Relaxed structures from a DFT study of AlH3Cl adsorbed on Al/Rh-terminated RhAl(110)

They can include metastable forms and reference structures, such as a clean host or a free molecule. Learned potentials proposed many of the starting structures, and made any amorphous part.

A slab (Al33ClH3Rh32), relaxed in rev-vdW-DF2 with the first 32 atoms held:
69
Lattice="10.3569 0 0 -3.4523 9.7646 0 0 0 22.5" pbc="T T F"
Rh 0.863 1.221 6
Al 3.452 1.221 6
Rh 6.042 1.221 6
Al 8.631 1.221 6
Al 0 3.662 6
Rh 2.589 3.662 6
Al 5.178 3.662 6
Rh 7.768 3.662 6
Rh -0.863 6.103 6
Al 1.726 6.103 6
Rh 4.315 6.103 6
Al 6.905 6.103 6
Al -1.726 8.544 6
Rh 0.863 8.544 6
Al 3.452 8.544 6
Rh 6.042 8.544 6
Al 0 0 8.114
Rh 2.589 0 8.114
Al 5.178 0 8.114
Rh 7.768 0 8.114
Rh -0.863 2.441 8.114
Al 1.726 2.441 8.114
Rh 4.315 2.441 8.114
Al 6.905 2.441 8.114
Al -1.726 4.882 8.114
Rh 0.863 4.882 8.114
Al 3.452 4.882 8.114
Rh 6.042 4.882 8.114
Rh -2.589 7.324 8.114
Al 0 7.324 8.114
Rh 2.589 7.324 8.114
Al 5.179 7.324 8.114
Rh 0.869 1.216 10.18
Al 3.443 1.208 10.246
Rh 6.019 1.245 10.217
Al 8.629 1.222 10.236
Rh 2.615 3.64 10.198
Al 0.002 3.668 10.231
Rh 7.737 3.675 10.218
Rh -0.871 6.109 10.182
Al 1.724 6.105 10.237
Rh 4.344 6.085 10.198
Al 6.914 6.116 10.246
Rh 0.854 8.55 10.182
Al 3.447 8.54 10.231
Rh 6.048 8.54 10.18
Al 5.18 3.661 10.262
Al -1.726 8.544 10.257
Rh -0.837 2.449 12.222
Rh 0.849 4.889 12.238
Rh 2.578 7.334 12.238
Rh 4.317 9.737 12.222
Rh 2.589 0.012 12.263
Rh 7.757 7.32 12.263
Al -0.001 0.001 12.408
Rh 4.291 2.443 12.398
Al 1.714 2.468 12.437
Al -1.713 4.879 12.414
Al 3.393 4.925 12.384
Rh 6.031 4.906 12.397
Al 0.001 7.323 12.444
Al 5.149 7.326 12.438
Al 1.733 9.753 12.414
Al 6.974 2.392 12.519
H 4.114 2.064 13.991
H 6.333 5.195 13.99
Al 5.234 3.622 14.46
Cl 7.038 2.35 15.017
H 4.509 4.137 15.768

A slab (Al33ClH3Rh32), relaxed in rev-vdW-DF2 with the first 32 atoms held:
69
Lattice="10.3569 0 0 -3.4523 9.7646 0 0 0 22.5" pbc="T T F"
Rh 0.863 1.221 6
Al 3.452 1.221 6
Rh 6.042 1.221 6
Al 8.631 1.221 6
Al 0 3.662 6
Rh 2.589 3.662 6
Al 5.178 3.662 6
Rh 7.768 3.662 6
Rh -0.863 6.103 6
Al 1.726 6.103 6
Rh 4.315 6.103 6
Al 6.905 6.103 6
Al -1.726 8.544 6
Rh 0.863 8.544 6
Al 3.452 8.544 6
Rh 6.042 8.544 6
Al 0 0 8.114
Rh 2.589 0 8.114
Al 5.178 0 8.114
Rh 7.768 0 8.114
Rh -0.863 2.441 8.114
Al 1.726 2.441 8.114
Rh 4.315 2.441 8.114
Al 6.905 2.441 8.114
Al -1.726 4.882 8.114
Rh 0.863 4.882 8.114
Al 3.452 4.882 8.114
Rh 6.042 4.882 8.114
Rh -2.589 7.324 8.114
Al 0 7.324 8.114
Rh 2.589 7.324 8.114
Al 5.179 7.324 8.114
Rh 0.856 1.226 10.181
Al 3.456 1.223 10.23
Rh 6.05 1.213 10.183
Al -0.009 3.647 10.237
Rh 2.565 3.676 10.199
Al 5.18 3.66 10.24
Rh 7.777 3.656 10.183
Rh -0.832 6.095 10.22
Rh 4.294 6.121 10.199
Al 6.904 6.098 10.23
Al -1.729 8.546 10.237
Rh 0.881 8.517 10.22
Rh 6.034 8.549 10.181
Al 3.462 8.557 10.238
Al 8.631 1.22 10.257
Al 1.726 6.103 10.264
Rh 2.588 0.026 12.224
Rh 4.333 2.424 12.239
Rh 6.063 4.871 12.239
Rh 7.743 7.316 12.224
Rh -0.849 2.445 12.258
Rh 4.316 9.75 12.259
Al 1.763 2.423 12.448
Al 6.911 2.437 12.433
Rh 0.901 4.823 12.374
Al 3.519 4.835 12.415
Al -1.727 4.897 12.407
Rh 2.657 7.306 12.375
Al 5.207 7.295 12.448
Al -3.447 9.761 12.414
Al 1.712 9.76 12.408
Al -0.096 7.391 12.544
H 0.425 4.657 13.946
H 2.654 7.804 13.949
Al 1.494 6.263 14.343
H 0.085 7.262 14.339
Cl 2.126 5.806 16.302
